Relaxed point defects in LaZnAsO (R-3m)

Each is one defect in a periodic cell, named by the atoms that it adds and removes. Nearby atoms may have rearranged, and its site needn't be the most stable one. Unless it was free, the lattice is the bulk crystal's, which may come from another functional.

One O vacancy (As14La14O13Zn14, charge +2), loosely relaxed in r2SCAN:
55
Lattice="-10.2562 -3.5529 0 -8.205 7.1057 0 -2.0512 -1.1843 -10.6975" pbc="T T T"
O -10.425 3.64 -9.951
O -4.099 -0.161 -9.929
O -14.205 3.642 -9.942
O -10.282 -3.557 -9.816
O -16.404 0.005 -9.794
O -12.299 0.032 -9.808
O -8.197 -0.022 -9.81
La -12.307 -2.39 -9.192
La -8.193 -2.367 -9.199
La -18.477 1.189 -9.197
La -14.342 1.192 -9.196
La -10.265 1.193 -9.194
La -6.159 1.164 -9.196
La -12.305 4.739 -8.959
As -14.355 -1.208 -7.036
As -10.25 -1.205 -7.031
As -6.165 -1.177 -6.987
As -16.412 2.361 -7.04
As -12.292 2.353 -6.981
As -8.219 2.362 -7.036
As -10.236 5.926 -6.985
Zn -10.237 -3.549 -6.255
Zn -12.294 -0.024 -6.306
Zn -8.224 0.01 -6.253
Zn -14.363 3.548 -6.295
Zn -6.154 3.543 -6.329
Zn -4.09 -0.006 -6.247
Zn -10.234 3.568 -6.245
Zn -14.333 -1.201 -4.439
Zn -10.245 -1.187 -4.423
Zn -6.162 -1.166 -4.4
Zn -16.451 2.351 -4.44
Zn -12.308 2.406 -4.408
Zn -8.22 2.362 -4.428
Zn -10.255 5.929 -4.389
As -12.297 0.037 -3.684
As -6.131 3.527 -3.697
As -14.403 3.554 -3.679
As -10.28 -3.555 -3.594
As -8.209 0.012 -3.648
As -4.075 -0.004 -3.593
As -10.251 3.596 -3.591
La -12.305 -2.172 -1.595
La -12.49 4.63 -1.603
La -8.011 4.629 -1.604
La -8.252 -2.357 -1.51
La -6.131 1.149 -1.508
La -14.36 1.182 -1.5
La -10.227 1.224 -1.508
O -6.181 -1.238 -0.882
O -10.283 -1.127 -0.874
O -16.391 2.341 -0.882
O -12.336 2.363 -0.883
O -8.138 2.364 -0.879
O -4.079 2.391 -0.882

One O vacancy (As14La14O13Zn14, charge +1, atomic moments summing to 0.3 μB), relaxed in r2SCAN:
55
Lattice="-10.2562 -3.5529 0 -8.205 7.1057 0 -2.0512 -1.1843 -10.6975" pbc="T T T"
O -4.099 -0.083 -9.876
O -14.288 3.595 -9.879
O -10.339 3.599 -9.884
O -10.277 -3.554 -9.819
O -16.412 0.003 -9.807
O -12.302 0.023 -9.819
O -8.198 -0.013 -9.818
La -12.312 -2.38 -9.188
La -8.198 -2.37 -9.19
La -18.468 1.188 -9.19
La -14.351 1.184 -9.19
La -10.261 1.188 -9.188
La -6.157 1.174 -9.19
La -12.307 4.737 -9.063
As -14.355 -1.204 -7.04
As -10.253 -1.2 -7.039
As -6.157 -1.188 -7.012
As -16.412 2.363 -7.038
As -12.298 2.359 -7.019
As -8.213 2.36 -7.036
As -10.248 5.918 -7.007
Zn -10.245 -3.55 -6.254
Zn -12.297 -0.01 -6.3
Zn -8.212 0 -6.268
Zn -4.094 -0.007 -6.252
Zn -14.356 3.547 -6.29
Zn -6.152 3.547 -6.308
Zn -10.245 3.56 -6.25
Zn -14.346 -1.193 -4.438
Zn -10.25 -1.188 -4.427
Zn -6.157 -1.174 -4.407
Zn -16.431 2.362 -4.434
Zn -12.304 2.389 -4.421
Zn -8.217 2.364 -4.426
Zn -10.256 5.926 -4.384
As -12.301 0.025 -3.685
As -8.206 0.009 -3.657
As -6.14 3.542 -3.689
As -14.375 3.556 -3.677
As -10.266 -3.549 -3.626
As -4.087 0.003 -3.625
As -10.254 3.576 -3.626
La -2.048 1.336 -1.555
La -12.437 4.665 -1.559
La -8.071 4.663 -1.557
La -8.228 -2.366 -1.513
La -14.357 1.187 -1.507
La -10.244 1.209 -1.513
La -6.137 1.169 -1.512
O -10.261 -1.151 -0.878
O -6.174 -1.212 -0.879
O -16.395 2.352 -0.882
O -12.326 2.363 -0.881
O -8.167 2.359 -0.88
O -4.088 2.385 -0.881

One As vacancy (As13La14O14Zn14, charge +3), loosely relaxed in r2SCAN:
55
Lattice="-10.2562 -3.5529 0 -8.205 7.1057 0 -2.0512 -1.1843 -10.6975" pbc="T T T"
O -10.329 -3.585 -9.802
O -16.419 0.002 -9.839
O -12.295 -0.007 -9.844
O -8.214 0.001 -9.837
O -4.034 -0.047 -9.796
O -14.37 3.558 -9.846
O -10.259 3.639 -9.8
La -12.309 -2.298 -9.254
La -18.404 1.149 -9.262
La -12.377 4.696 -9.307
La -8.239 -2.366 -9.218
La -14.351 1.175 -9.23
La -10.239 1.213 -9.214
La -6.144 1.152 -9.22
As -14.334 -1.172 -7.069
As -10.285 -1.17 -7.066
As -6.158 -1.232 -7.078
As -16.39 2.33 -7.066
As -12.317 2.383 -7.077
As -8.168 2.378 -7.076
Zn -8.204 0.002 -6.301
Zn -12.311 0.013 -6.241
Zn -14.339 3.545 -6.235
Zn -6.137 3.549 -6.241
Zn -9.796 -3.298 -6.114
Zn -4.555 0.252 -6.119
Zn -10.243 3.05 -6.124
Zn -6.21 -1.234 -4.4
Zn -14.334 -1.136 -4.405
Zn -10.281 -1.124 -4.396
Zn -16.389 2.306 -4.392
Zn -12.363 2.373 -4.398
Zn -8.135 2.351 -4.415
Zn -10.267 5.925 -4.149
As -10.262 -3.545 -3.729
As -12.308 0.027 -3.67
As -8.207 0.007 -3.69
As -4.11 0.003 -3.736
As -14.384 3.546 -3.659
As -6.137 3.54 -3.654
As -10.245 3.568 -3.744
La -8.218 -2.36 -1.522
La -14.342 1.162 -1.531
La -10.244 1.205 -1.537
La -6.152 1.18 -1.501
La -2.042 1.209 -1.504
La -12.351 4.72 -1.531
La -8.169 4.735 -1.506
O -10.275 5.902 -0.973
O -10.254 -1.153 -0.903
O -6.188 -1.209 -0.894
O -4.068 2.33 -0.889
O -16.388 2.362 -0.909
O -12.297 2.374 -0.901
O -8.193 2.402 -0.893

One As vacancy (As13La14O14Zn14, charge -3), relaxed in r2SCAN:
55
Lattice="-10.2562 -3.5529 0 -8.205 7.1057 0 -2.0512 -1.1843 -10.6975" pbc="T T T"
O -10.257 -3.496 -9.822
O -16.462 0.03 -9.775
O -8.233 0.026 -9.791
O -4.178 0.045 -9.844
O -12.339 0.084 -9.804
O -10.296 3.528 -9.829
O -14.443 3.55 -9.8
La -12.346 -2.356 -9.174
La -10.291 1.205 -9.172
La -12.339 4.746 -9.165
La -8.229 -2.339 -9.144
La -14.416 1.19 -9.144
La -6.178 1.21 -9.135
La -18.568 1.253 -9.146
Zn -10.37 5.973 -7.117
As -14.392 -1.283 -7.032
As -10.289 -1.112 -6.996
As -6.136 -1.136 -7.029
As -16.523 2.383 -6.979
As -12.407 2.357 -7
As -8.302 2.451 -6.971
Zn -10.502 -3.517 -6.303
Zn -12.419 -0.01 -6.309
Zn -8.203 0.044 -6.305
Zn -6.14 3.537 -6.313
Zn -14.461 3.613 -6.333
Zn -10.467 3.747 -6.241
Zn -10.234 5.919 -4.606
Zn -6.039 -1.107 -4.516
Zn -4.123 2.238 -4.497
Zn -10.262 -1.187 -4.397
Zn -16.445 2.403 -4.398
Zn -12.314 2.37 -4.396
Zn -8.254 2.401 -4.391
As -12.344 -0.002 -3.66
As -8.185 0.015 -3.665
As -14.364 3.592 -3.664
As -6.146 3.559 -3.666
As -10.257 -3.53 -3.556
As -4.035 -0.031 -3.605
As -10.275 3.562 -3.556
La -8.214 -2.337 -1.497
La -14.393 1.209 -1.472
La -10.28 1.203 -1.49
La -6.144 1.196 -1.504
La -2.083 1.194 -1.499
La -12.331 4.762 -1.494
La -8.243 4.756 -1.507
O -10.259 -1.156 -0.866
O -6.162 -1.147 -0.861
O -12.355 2.345 -0.858
O -8.202 2.35 -0.87
O -4.146 2.418 -0.855
O -16.431 2.391 -0.842
O -10.274 5.922 -0.846

One As vacancy (As13La14O14Zn14, charge -1), loosely relaxed in r2SCAN:
55
Lattice="-10.2562 -3.5529 0 -8.205 7.1057 0 -2.0512 -1.1843 -10.6975" pbc="T T T"
O -10.215 -3.533 -9.898
O -16.37 -0.01 -9.811
O -12.285 -0.006 -9.804
O -8.193 0.028 -9.788
O -4.051 -0.011 -9.783
O -14.322 3.567 -9.798
O -10.245 3.628 -9.787
La -12.247 -2.369 -9.197
La -8.199 -2.369 -9.178
La -18.399 1.2 -9.217
La -10.241 1.2 -9.15
La -6.128 1.185 -9.167
La -12.316 4.743 -9.18
La -14.331 1.18 -9.15
As -14.244 -1.354 -6.963
As -10.245 -1.256 -7.038
As -6.141 -1.141 -6.995
As -16.372 2.308 -7.05
As -12.226 2.453 -6.988
As -8.305 2.523 -6.974
Zn -10.769 -3.989 -6.733
Zn -12.243 0.017 -6.311
Zn -8.264 0.063 -6.291
Zn -6.081 3.482 -6.312
Zn -14.365 3.555 -6.334
Zn -10.339 4.062 -6.254
Zn -3.87 -0.351 -6.195
Zn -10.262 -1.265 -4.475
Zn -16.472 2.398 -4.5
Zn -10.378 5.918 -4.481
Zn -14.365 -1.204 -4.401
Zn -6.171 -1.16 -4.403
Zn -12.297 2.374 -4.41
Zn -8.23 2.396 -4.406
As -10.337 -3.6 -3.746
As -12.292 0.002 -3.67
As -8.235 0.015 -3.67
As -14.373 3.563 -3.678
As -6.156 3.574 -3.662
As -10.268 3.579 -3.608
As -4.141 0.018 -3.548
La -8.203 -2.359 -1.571
La -14.334 1.177 -1.533
La -10.252 1.205 -1.51
La -6.148 1.201 -1.49
La -2.033 1.169 -1.512
La -12.297 4.752 -1.51
La -8.2 4.76 -1.506
O -10.245 -1.178 -0.891
O -6.154 -1.178 -0.871
O -16.375 2.37 -0.911
O -12.293 2.358 -0.858
O -8.194 2.393 -0.847
O -4.074 2.367 -0.848
O -10.246 5.922 -0.843

One As vacancy (As13La14O14Zn14, charge +2, atomic moments summing to 0.4 μB), loosely relaxed in r2SCAN:
55
Lattice="-10.2562 -3.5529 0 -8.205 7.1057 0 -2.0512 -1.1843 -10.6975" pbc="T T T"
O -10.309 -3.583 -9.805
O -16.422 0.004 -9.83
O -12.303 -0.018 -9.827
O -8.212 0.006 -9.821
O -4.051 -0.026 -9.795
O -14.36 3.564 -9.823
O -10.257 3.619 -9.798
La -8.227 -2.368 -9.201
La -12.304 -2.325 -9.227
La -18.419 1.155 -9.234
La -14.353 1.181 -9.219
La -10.252 1.205 -9.195
La -6.145 1.169 -9.201
La -12.353 4.716 -9.242
As -10.282 -1.194 -7.053
As -6.145 -1.187 -7.05
As -14.318 -1.203 -7.042
As -16.407 2.317 -7.046
As -12.305 2.405 -7.045
As -8.214 2.396 -7.045
Zn -8.222 0.01 -6.274
Zn -14.361 3.568 -6.253
Zn -10.019 -3.439 -6.174
Zn -12.296 0.02 -6.243
Zn -4.25 0.08 -6.181
Zn -10.258 3.429 -6.19
Zn -6.137 3.516 -6.244
Zn -10.27 5.904 -4.543
Zn -14.358 -1.175 -4.403
Zn -10.27 -1.158 -4.402
Zn -6.178 -1.199 -4.408
Zn -16.393 2.329 -4.393
Zn -12.335 2.362 -4.407
Zn -8.194 2.353 -4.414
As -10.292 -3.57 -3.732
As -12.313 0.009 -3.665
As -8.206 0.002 -3.679
As -4.075 -0.02 -3.718
As -6.153 3.537 -3.652
As -14.37 3.558 -3.664
As -10.256 3.585 -3.717
La -8.205 -2.358 -1.519
La -14.348 1.168 -1.532
La -10.245 1.201 -1.529
La -6.157 1.184 -1.501
La -2.048 1.179 -1.509
La -12.322 4.728 -1.526
La -8.197 4.738 -1.51
O -10.254 -1.165 -0.895
O -6.172 -1.2 -0.88
O -4.082 2.334 -0.879
O -16.398 2.367 -0.902
O -12.295 2.37 -0.893
O -8.197 2.391 -0.878
O -10.27 5.905 -0.899

One As vacancy (As13La14O14Zn14, charge -2, atomic moments summing to 0.5 μB), relaxed in r2SCAN:
55
Lattice="-10.2562 -3.5529 0 -8.205 7.1057 0 -2.0512 -1.1843 -10.6975" pbc="T T T"
O -10.255 -3.589 -9.803
O -16.395 -0.052 -9.8
O -12.308 -0.047 -9.786
O -8.212 -0.041 -9.796
O -4.142 -0.017 -9.827
O -14.393 3.495 -9.807
O -10.265 3.515 -9.827
La -12.326 -2.454 -9.171
La -8.218 -2.416 -9.17
La -18.443 1.134 -9.182
La -6.179 1.147 -9.159
La -12.34 4.702 -9.181
La -14.351 1.138 -9.147
La -10.261 1.154 -9.141
As -14.33 -1.307 -7
As -10.31 -1.334 -6.973
As -6.269 -1.256 -7.023
As -16.395 2.28 -6.996
As -12.225 2.38 -7.024
As -8.308 2.397 -7.023
Zn -10.307 5.732 -6.953
Zn -4.13 -0.206 -6.378
Zn -12.319 0.003 -6.316
Zn -8.287 0.012 -6.315
Zn -6.175 3.422 -6.317
Zn -14.323 3.455 -6.319
Zn -10.341 -3.819 -6.189
Zn -12.174 2.422 -4.508
Zn -8.295 2.408 -4.497
Zn -10.137 5.889 -4.452
Zn -14.336 -1.218 -4.411
Zn -10.244 -1.231 -4.397
Zn -6.158 -1.206 -4.425
Zn -16.374 2.341 -4.398
As -12.282 0.015 -3.668
As -8.196 0.013 -3.668
As -4.057 -0.035 -3.691
As -14.313 3.533 -3.667
As -6.151 3.52 -3.667
As -10.228 3.587 -3.579
As -10.189 -3.554 -3.534
La -8.185 -2.392 -1.493
La -14.339 1.157 -1.507
La -10.241 1.174 -1.486
La -6.152 1.158 -1.5
La -2.05 1.158 -1.508
La -12.293 4.702 -1.507
La -8.207 4.71 -1.494
O -10.248 -1.22 -0.851
O -6.146 -1.203 -0.869
O -16.357 2.329 -0.865
O -12.295 2.323 -0.855
O -4.12 2.342 -0.878
O -10.271 5.908 -0.859
O -8.186 2.315 -0.848

One As vacancy (As13La14O14Zn14, charge -4, atomic moments summing to 0.5 μB), relaxed in r2SCAN:
55
Lattice="-10.2562 -3.5529 0 -8.205 7.1057 0 -2.0512 -1.1843 -10.6975" pbc="T T T"
O -4.197 0.051 -9.856
O -10.245 -3.502 -9.825
O -16.439 0.023 -9.775
O -8.233 0.02 -9.79
O -12.331 0.092 -9.8
O -14.459 3.546 -9.799
O -10.278 3.508 -9.837
La -10.294 1.197 -9.166
La -12.347 -2.375 -9.133
La -8.224 -2.345 -9.14
La -18.565 1.237 -9.113
La -14.408 1.19 -9.122
La -6.176 1.206 -9.127
La -12.32 4.754 -9.129
Zn -10.4 5.993 -7.162
As -14.404 -1.259 -7.022
As -10.29 -1.129 -6.987
As -6.125 -1.15 -7.013
As -12.368 2.349 -6.995
As -16.497 2.408 -6.976
As -8.257 2.404 -6.969
Zn -10.522 -3.558 -6.34
Zn -16.386 0.02 -6.341
Zn -12.414 -0.013 -6.315
Zn -8.184 0.004 -6.316
Zn -14.428 3.603 -6.347
Zn -10.385 3.773 -6.326
Zn -10.313 5.97 -4.672
Zn -6.042 -1.104 -4.5
Zn -4.14 2.238 -4.493
Zn -10.267 -1.198 -4.395
Zn -16.463 2.419 -4.401
Zn -12.299 2.383 -4.405
Zn -8.269 2.404 -4.4
As -12.35 0.002 -3.657
As -8.196 0.015 -3.66
As -14.366 3.592 -3.661
As -6.158 3.57 -3.669
As -10.286 -3.535 -3.559
As -10.282 3.586 -3.575
As -4.066 -0.01 -3.546
La -8.222 -2.341 -1.488
La -14.402 1.212 -1.467
La -10.284 1.201 -1.484
La -6.148 1.197 -1.502
La -2.088 1.194 -1.491
La -12.322 4.764 -1.482
La -8.247 4.754 -1.505
O -10.261 -1.157 -0.855
O -6.168 -1.148 -0.861
O -12.355 2.345 -0.856
O -8.212 2.34 -0.872
O -4.158 2.431 -0.851
O -16.432 2.39 -0.845
O -10.267 5.918 -0.832

One La vacancy (As14La13O14Zn14, charge -3), loosely relaxed in r2SCAN:
55
Lattice="-10.2562 -3.5529 0 -8.205 7.1057 0 -2.0512 -1.1843 -10.6975" pbc="T T T"
O -4.116 0.449 -9.889
O -14.759 3.314 -9.896
O -9.86 3.338 -9.891
O -10.236 -3.525 -9.808
O -16.414 0.006 -9.802
O -12.308 -0.022 -9.805
O -8.242 0.019 -9.807
La -12.325 -2.377 -9.184
La -8.19 -2.371 -9.183
La -18.461 1.188 -9.188
La -14.359 1.183 -9.188
La -10.265 1.204 -9.18
La -6.16 1.187 -9.195
As -6.13 -1.197 -7.068
As -10.27 5.911 -7.055
As -14.36 -1.189 -6.975
As -10.253 -1.193 -6.989
As -16.405 2.374 -6.969
As -12.303 2.372 -7.047
As -8.196 2.367 -6.984
Zn -10.295 -3.576 -6.259
Zn -12.301 0.038 -6.259
Zn -8.152 -0.02 -6.289
Zn -4.096 -0.027 -6.322
Zn -14.314 3.579 -6.331
Zn -10.276 3.575 -6.325
Zn -6.146 3.565 -6.24
Zn -6.159 -1.179 -4.475
Zn -12.308 2.343 -4.463
Zn -10.264 5.924 -4.453
Zn -10.27 -1.197 -4.404
Zn -16.408 2.393 -4.392
Zn -8.23 2.378 -4.409
Zn -4.119 2.351 -4.393
As -8.21 0.007 -3.664
As -14.336 3.569 -3.654
As -10.269 3.56 -3.655
As -10.259 -3.548 -3.623
As -12.321 -0.017 -3.624
As -4.112 -0.002 -3.649
As -6.17 3.578 -3.629
La -8.17 -2.352 -1.511
La -14.358 1.192 -1.496
La -10.269 1.162 -1.507
La -6.174 1.209 -1.508
La -2.053 1.149 -1.429
La -12.28 4.759 -1.442
La -8.241 4.76 -1.43
O -10.26 5.918 -1.052
O -10.175 -1.198 -0.902
O -6.172 -1.104 -0.905
O -12.281 2.296 -0.903
O -8.26 2.309 -0.902
O -16.357 2.439 -0.902
O -4.181 2.379 -0.903

One Zn vacancy (As14La14O14Zn13, charge -2), loosely relaxed in r2SCAN:
55
Lattice="-10.2562 -3.5529 0 -8.205 7.1057 0 -2.0512 -1.1843 -10.6975" pbc="T T T"
O -10.243 -3.546 -9.849
O -16.401 -0.002 -9.817
O -12.308 0.016 -9.828
O -8.202 -0.002 -9.821
O -4.123 0.013 -9.846
O -14.366 3.545 -9.827
O -10.26 3.532 -9.85
La -12.306 -2.389 -9.198
La -8.202 -2.377 -9.198
La -18.481 1.185 -9.197
La -14.352 1.18 -9.18
La -10.253 1.179 -9.195
La -6.15 1.177 -9.191
La -12.292 4.742 -9.179
As -10.252 5.917 -7.154
As -14.351 -1.22 -7.033
As -10.256 -1.221 -7.039
As -6.136 -1.185 -7.032
As -16.432 2.374 -7.035
As -12.274 2.377 -7.03
As -8.223 2.371 -7.029
Zn -12.298 0.001 -6.301
Zn -8.208 -0.006 -6.299
Zn -14.35 3.545 -6.3
Zn -6.144 3.552 -6.299
Zn -10.36 -3.616 -6.174
Zn -3.989 -0.071 -6.172
Zn -10.241 3.683 -6.169
Zn -10.243 -1.234 -4.391
Zn -6.129 -1.146 -4.39
Zn -4.144 2.332 -4.391
Zn -16.432 2.426 -4.389
Zn -12.248 2.355 -4.39
Zn -8.254 2.381 -4.386
As -10.276 -3.564 -3.654
As -12.317 -0.014 -3.682
As -8.211 0.007 -3.68
As -4.09 0.003 -3.655
As -14.33 3.561 -3.68
As -6.162 3.584 -3.682
As -10.255 3.574 -3.648
La -8.211 -2.365 -1.556
La -2.051 1.158 -1.562
La -8.223 4.736 -1.564
La -12.28 4.754 -1.554
La -14.354 1.186 -1.511
La -10.254 1.197 -1.545
La -6.136 1.176 -1.545
O -10.253 -1.198 -0.888
O -6.135 -1.184 -0.891
O -16.4 2.369 -0.891
O -12.305 2.361 -0.88
O -8.198 2.351 -0.888
O -4.106 2.375 -0.889
O -10.245 5.917 -0.854

One interstitial As atom (As15La14O14Zn14, charge +1), loosely relaxed in r2SCAN:
57
Lattice="-10.2562 -3.5529 0 -8.205 7.1057 0 -2.0512 -1.1843 -10.6975" pbc="T T T"
O -10.25 3.549 -9.866
O -14.375 3.559 -9.865
O -10.264 -3.556 -9.84
O -16.405 0.004 -9.842
O -12.306 0.017 -9.837
O -8.193 -0.004 -9.833
O -4.096 0.015 -9.847
La -12.305 4.74 -9.298
La -12.302 -2.356 -9.214
La -8.217 -2.378 -9.239
La -18.465 1.163 -9.24
La -14.361 1.197 -9.243
La -10.237 1.183 -9.228
La -6.14 1.187 -9.236
As -10.292 -1.151 -7.057
As -14.377 -1.121 -7.085
As -16.461 2.33 -7.082
As -12.26 2.251 -7.067
As -8.115 2.317 -7.084
As -6.27 -1.157 -7.039
As -10.134 5.971 -7.033
As -12.339 4.713 -6.409
Zn -6.15 3.552 -6.25
Zn -10.171 -3.475 -6.232
Zn -12.322 -0.07 -6.184
Zn -8.317 0.014 -6.201
Zn -4.09 0.227 -6.203
Zn -14.537 3.396 -6.213
Zn -10.03 3.447 -6.228
Zn -10.266 -1.171 -4.419
Zn -6.184 -1.174 -4.38
Zn -14.369 -1.142 -4.393
Zn -8.171 2.342 -4.396
Zn -16.464 2.356 -4.404
Zn -10.251 5.934 -4.389
Zn -12.309 2.368 -4.341
As -10.255 -3.524 -3.666
As -4.111 0.04 -3.673
As -14.399 3.544 -3.666
As -10.223 3.547 -3.677
As -6.158 3.567 -3.673
As -12.306 0.006 -3.647
As -8.223 0.006 -3.645
La -8.216 -2.357 -1.522
La -14.363 1.184 -1.518
La -10.241 1.189 -1.517
La -6.15 1.184 -1.518
La -2.044 1.2 -1.531
La -12.313 4.736 -1.548
La -8.19 4.734 -1.541
O -10.256 5.915 -1.002
O -10.25 -1.171 -0.89
O -6.155 -1.19 -0.915
O -16.402 2.373 -0.904
O -12.303 2.369 -0.915
O -8.186 2.358 -0.897
O -4.101 2.37 -0.902

One interstitial As atom (As15La14O14Zn14, charge +3), loosely relaxed in r2SCAN:
57
Lattice="-10.2562 -3.5529 0 -8.205 7.1057 0 -2.0512 -1.1843 -10.6975" pbc="T T T"
O -10.273 -3.551 -9.809
O -16.412 -0.012 -9.84
O -12.313 0.036 -9.798
O -8.206 -0.001 -9.815
O -4.087 -0.016 -9.792
O -14.36 3.574 -9.8
O -10.263 3.561 -9.814
La -8.231 -2.365 -9.208
La -12.305 -2.341 -9.19
La -18.459 1.161 -9.235
La -14.383 1.195 -9.236
La -10.243 1.187 -9.206
La -6.135 1.189 -9.24
La -12.3 4.736 -9.229
As -14.339 -1.062 -7.082
As -16.512 2.338 -7.079
As -8.105 2.3 -7.088
As -10.255 -1.161 -7.038
As -6.134 -1.188 -6.971
As -12.285 2.4 -6.972
As -10.25 5.929 -6.968
Zn -4.084 0.219 -6.38
Zn -14.526 3.459 -6.383
Zn -10.05 3.473 -6.379
Zn -6.151 3.559 -6.259
Zn -10.236 -3.482 -6.225
Zn -12.265 -0.001 -6.203
Zn -8.237 -0.006 -6.21
As -12.311 4.724 -5.35
Zn -14.398 -1.17 -4.498
Zn -16.434 2.303 -4.488
Zn -8.17 2.375 -4.494
Zn -10.254 -1.194 -4.444
Zn -6.342 -1.088 -4.32
Zn -12.324 2.145 -4.314
Zn -10.093 6.017 -4.326
As -4.114 -0.015 -3.726
As -6.155 3.537 -3.66
As -14.364 3.552 -3.738
As -10.279 3.555 -3.731
As -10.157 -3.523 -3.628
As -12.322 -0.122 -3.618
As -8.301 0.067 -3.617
La -8.209 -2.337 -1.476
La -14.363 1.154 -1.504
La -10.276 1.183 -1.464
La -6.169 1.184 -1.494
La -2.027 1.169 -1.465
La -12.316 4.742 -1.469
La -8.181 4.736 -1.498
O -10.256 -1.168 -0.857
O -6.148 -1.192 -0.89
O -4.098 2.332 -0.905
O -16.395 2.374 -0.902
O -12.325 2.386 -0.909
O -8.208 2.373 -0.886
O -10.255 5.898 -0.898

One interstitial As atom (As15La14O14Zn14, charge -1), loosely relaxed in r2SCAN:
57
Lattice="-10.2562 -3.5529 0 -8.205 7.1057 0 -2.0512 -1.1843 -10.6975" pbc="T T T"
O -4.2 -0.02 -10.06
O -10.238 -3.495 -9.793
O -12.328 -0.119 -9.817
O -14.206 3.349 -9.778
O -10.164 3.519 -9.759
O -8.564 -0.109 -9.69
O -16.351 0.17 -9.747
La -12.314 -2.401 -9.238
La -8.132 -2.351 -9.161
La -14.326 1.133 -9.173
La -18.446 1.229 -9.193
La -10.334 1.152 -9.171
La -12.258 4.621 -9.203
La -6.485 1.403 -9.135
As -14.384 -1.24 -7.081
As -16.389 2.366 -7.055
As -10.27 5.906 -7.081
As -10.303 -1.204 -6.999
As -6.151 -1.167 -7.022
As -12.336 2.344 -6.97
As -8.278 2.39 -6.99
Zn -10.241 -3.575 -6.35
Zn -12.361 -0.031 -6.257
Zn -8.221 -0.007 -6.284
Zn -4.091 -0.012 -6.269
Zn -6.154 3.548 -6.3
Zn -14.36 3.585 -6.271
Zn -10.303 3.566 -6.245
Zn -14.324 -1.256 -4.455
Zn -10.214 -1.229 -4.45
Zn -6.117 -1.197 -4.452
Zn -16.263 2.316 -4.487
Zn -10.199 5.872 -4.465
Zn -12.261 2.326 -4.382
Zn -8.177 2.343 -4.406
As -10.106 -3.644 -3.771
As -6.075 3.513 -3.768
As -8.173 -0.012 -3.675
As -4.042 -0.035 -3.7
As -10.202 3.53 -3.673
As -12.307 -0.065 -3.619
As -14.279 3.56 -3.646
La -1.705 0.958 -1.793
La -8.081 -2.311 -1.499
La -10.294 1.15 -1.527
La -14.404 1.277 -1.488
La -6.244 1.261 -1.476
La -7.967 4.604 -1.466
La -12.146 4.76 -1.464
O -9.908 5.693 -0.975
O -10.181 -1.257 -0.919
O -6.053 -1.197 -0.855
O -12.259 2.325 -0.91
O -8.35 2.305 -0.896
O -16.352 2.531 -0.879
O -5.448 3.183 -0.527
As -3.819 0.367 -0.011

One interstitial As atom (As15La14O14Zn14, charge -3), loosely relaxed in r2SCAN:
57
Lattice="-10.2562 -3.5529 0 -8.205 7.1057 0 -2.0512 -1.1843 -10.6975" pbc="T T T"
As -16.41 2.373 -10.695
O -12.242 -0.002 -9.786
O -4.105 0.005 -9.812
O -8.249 0.063 -9.779
O -10.293 3.497 -9.784
O -14.072 3.703 -9.753
O -10.542 -3.397 -9.746
O -16.392 -0.314 -9.745
La -8.228 -2.381 -9.227
La -12.381 -2.316 -9.17
La -6.172 1.099 -9.18
La -18.458 1.176 -9.233
La -14.356 1.194 -9.229
La -10.26 1.185 -9.189
La -12.229 4.768 -9.169
As -14.372 -1.177 -7.003
As -10.244 -1.181 -7.025
As -6.152 -1.217 -7.014
As -16.404 2.374 -7.024
As -12.311 2.356 -7.031
As -8.21 2.375 -7.017
As -10.229 5.928 -7.005
Zn -10.231 -3.538 -6.277
Zn -12.296 0.003 -6.268
Zn -8.185 0.01 -6.28
Zn -4.097 -0.002 -6.277
Zn -10.268 3.554 -6.276
Zn -6.158 3.573 -6.285
Zn -14.35 3.539 -6.243
Zn -16.424 2.379 -4.45
Zn -14.376 -1.193 -4.421
Zn -10.264 -1.182 -4.434
Zn -6.154 -1.21 -4.413
Zn -12.337 2.354 -4.425
Zn -8.216 2.364 -4.426
Zn -10.256 5.914 -4.42
As -10.261 -3.539 -3.672
As -12.32 -0.002 -3.68
As -8.192 -0.008 -3.693
As -4.105 -0.008 -3.685
As -14.368 3.547 -3.671
As -10.287 3.54 -3.69
As -6.161 3.58 -3.689
La -8.226 -2.38 -1.475
La -10.183 1.132 -1.53
La -14.333 1.192 -1.469
La -2.057 1.18 -1.513
La -6.138 1.273 -1.522
La -8.28 4.706 -1.533
La -12.314 4.762 -1.467
O -6.143 -0.866 -0.951
O -16.691 2.219 -0.951
O -12.041 2.186 -0.957
O -10.333 -1.181 -0.914
O -4.066 2.301 -0.92
O -8.205 2.367 -0.887
O -10.214 5.98 -0.915

One interstitial As atom (As15La14O14Zn14, charge +2, atomic moments summing to 0.6 μB), loosely relaxed in r2SCAN:
57
Lattice="-10.2562 -3.5529 0 -8.205 7.1057 0 -2.0512 -1.1843 -10.6975" pbc="T T T"
O -16.409 0.004 -9.856
O -10.268 3.549 -9.854
O -14.37 3.571 -9.858
O -10.271 -3.556 -9.839
O -12.309 0.032 -9.834
O -8.187 -0.011 -9.837
O -4.087 0.003 -9.839
La -18.472 1.158 -9.263
La -14.373 1.205 -9.261
La -6.132 1.191 -9.259
La -12.308 4.74 -9.298
La -8.225 -2.379 -9.248
La -12.3 -2.344 -9.225
La -10.23 1.174 -9.238
As -10.277 -1.162 -7.057
As -14.359 -1.077 -7.104
As -16.512 2.328 -7.09
As -12.271 2.331 -7.065
As -8.094 2.289 -7.094
As -6.199 -1.182 -7.041
As -10.189 5.942 -7.031
Zn -6.152 3.556 -6.251
Zn -10.202 -3.474 -6.21
Zn -12.297 -0.048 -6.188
Zn -8.289 -0.005 -6.186
Zn -4.061 0.271 -6.241
Zn -14.58 3.395 -6.247
Zn -9.982 3.447 -6.249
As -12.337 4.715 -6.161
Zn -10.264 -1.182 -4.425
Zn -14.381 -1.136 -4.42
Zn -16.469 2.34 -4.415
Zn -8.162 2.336 -4.41
Zn -6.206 -1.16 -4.333
Zn -12.308 2.323 -4.312
Zn -10.22 5.949 -4.346
As -10.242 -3.527 -3.657
As -12.309 -0.017 -3.658
As -4.111 0.043 -3.706
As -14.399 3.535 -3.701
As -10.223 3.543 -3.704
As -6.161 3.559 -3.677
As -8.236 0.007 -3.647
La -8.22 -2.358 -1.517
La -14.371 1.179 -1.531
La -10.245 1.192 -1.515
La -6.149 1.183 -1.521
La -2.041 1.195 -1.529
La -12.316 4.738 -1.547
La -8.191 4.729 -1.54
O -10.262 5.914 -0.966
O -10.257 -1.164 -0.892
O -6.152 -1.198 -0.922
O -16.411 2.367 -0.917
O -12.31 2.381 -0.93
O -8.184 2.361 -0.904
O -4.093 2.363 -0.916
